Relaxed structures: Pm-3m CoAl(110) on Fm-3m BaO(100)

4 cells of CoAl(110) on 3 of BaO(100), with [001] along [001]; the film is strained by +3.9% and −2.1% in the plane and +0.3% along its normal. The learned potential PET-MAD placed the film on the substrate, for up to three pairs of terminations. DFT then relaxed up to 6 Å on each side of the interface, with the rest of the substrate held and the rest of the film rigid, and the same atoms of each slab alone.

The interface (24 Al, 21 Ba, 24 Co and 21 O atoms), relaxed in r2SCAN+rVV10:
90
Lattice="3.9007 3.9007 0 -7.8013 3.9007 0 0 0 43.2" pbc="T T F"
Ba -3.901 3.9 6.678
Ba 0 3.9 6.678
Ba 3.9 3.9 6.678
O -1.955 1.942 6.816
O -5.856 5.843 6.816
O -1.955 5.843 6.816
O -0.007 0.004 9.35
O -3.908 3.905 9.35
O -0.007 3.905 9.35
Ba -1.947 1.954 9.408
Ba 1.953 1.954 9.408
Ba -1.947 5.855 9.408
Ba 0 0 12.188
O -1.95 1.95 12.188
O 1.95 1.95 12.188
Ba -3.901 3.901 12.188
Ba 0 3.901 12.188
O -1.95 5.851 12.188
O 0 0 14.946
Ba -1.95 1.95 14.946
Ba 1.95 1.95 14.946
O -3.901 3.901 14.946
O 0 3.901 14.946
Ba -1.95 5.851 14.946
Ba 0 0 17.704
O -1.95 1.95 17.704
O 1.95 1.95 17.704
Ba -3.901 3.901 17.704
Ba 0 3.901 17.704
O -1.95 5.851 17.704
O 0 0.003 20.516
Ba -1.936 1.938 20.452
Ba 1.951 1.952 20.492
O -3.901 3.904 20.507
O 0 3.904 20.506
Ba -1.966 5.869 20.455
O -1.942 1.951 23.024
O -1.955 5.863 23.028
O 1.95 1.954 23.077
Ba -3.877 3.88 23.189
Ba -0.022 3.925 23.182
Ba -0.003 0.005 23.303
Co 1.914 1.971 26.545
Al -0.53 2.447 26.483
Al -5.409 3.426 26.484
Al 1.437 4.415 26.485
Al -3.443 5.394 26.487
Co -0.035 0.019 26.626
Co -2.977 2.962 26.602
Co -0.995 4.88 26.599
Al 0.944 1 28.51
Al -3.937 1.97 28.517
Al 2.885 2.941 28.511
Co 0.453 3.431 28.546
Al -1.986 3.921 28.517
Co -4.426 4.41 28.548
Co -1.499 1.483 28.552
Co -2.473 6.358 28.553
Co -0.036 0.02 30.521
Co 1.914 1.97 30.52
Al -0.524 2.457 30.52
Co -2.964 2.947 30.523
Al -5.4 3.433 30.52
Al 1.428 4.409 30.52
Co -1.009 4.893 30.523
Al -3.449 5.384 30.52
Al 0.939 0.995 32.521
Co -1.499 1.483 32.511
Al -3.937 1.97 32.521
Al 2.889 2.945 32.521
Co 0.452 3.433 32.511
Al -1.986 3.92 32.521
Co -4.424 4.408 32.511
Co -2.474 6.359 32.511
Co -0.036 0.019 34.474
Co 1.914 1.97 34.474
Al -0.523 2.458 34.512
Co -2.962 2.945 34.474
Al -5.399 3.433 34.512
Al 1.427 4.408 34.512
Co -1.011 4.895 34.474
Al -3.449 5.383 34.512
Co -1.496 1.48 36.411
Co 0.455 3.431 36.411
Co -4.421 4.406 36.411
Co -2.471 6.356 36.411
Al 0.941 0.995 36.557
Al -3.935 1.97 36.557
Al 2.891 2.946 36.557
Al -1.984 3.921 36.557

The strained slab of Pm-3m CoAl(110) alone (24 Al and 24 Co atoms), relaxed in r2SCAN+rVV10:
48
Lattice="3.9007 3.9007 0 -7.8013 3.9007 0 0 0 24" pbc="T T F"
Al -0.525 2.458 6.925
Al -5.4 3.432 6.925
Al 1.426 4.407 6.925
Al -3.45 5.383 6.925
Co -0.037 0.019 7.1
Co 1.913 1.969 7.1
Co -2.962 2.944 7.1
Co -1.012 4.895 7.1
Al 0.937 0.995 9.002
Co -1.501 1.482 9.024
Al -3.939 1.97 9.002
Al 2.887 2.945 9.002
Co 0.45 3.433 9.024
Al -1.988 3.921 9.002
Co -4.426 4.408 9.024
Co -2.476 6.358 9.024
Co -0.039 0.02 11.007
Co 1.912 1.97 11.007
Al -0.526 2.458 10.996
Co -2.964 2.946 11.007
Al -5.402 3.433 10.996
Al 1.424 4.408 10.996
Co -1.014 4.896 11.007
Al -3.452 5.383 10.996
Al 0.936 0.995 13
Co -1.502 1.483 12.99
Al -3.94 1.97 13
Al 2.886 2.945 13
Co 0.449 3.433 12.99
Al -1.99 3.92 13
Co -4.427 4.408 12.99
Co -2.477 6.359 12.99
Co -0.039 0.019 14.953
Co 1.911 1.97 14.953
Al -0.526 2.458 14.991
Co -2.965 2.945 14.953
Al -5.402 3.433 14.991
Al 1.424 4.408 14.991
Co -1.014 4.895 14.953
Al -3.452 5.383 14.991
Co -1.499 1.48 16.89
Co 0.452 3.431 16.89
Co -4.424 4.406 16.89
Co -2.474 6.356 16.89
Al 0.938 0.996 17.036
Al -3.938 1.971 17.036
Al 2.888 2.946 17.036
Al -1.987 3.921 17.036
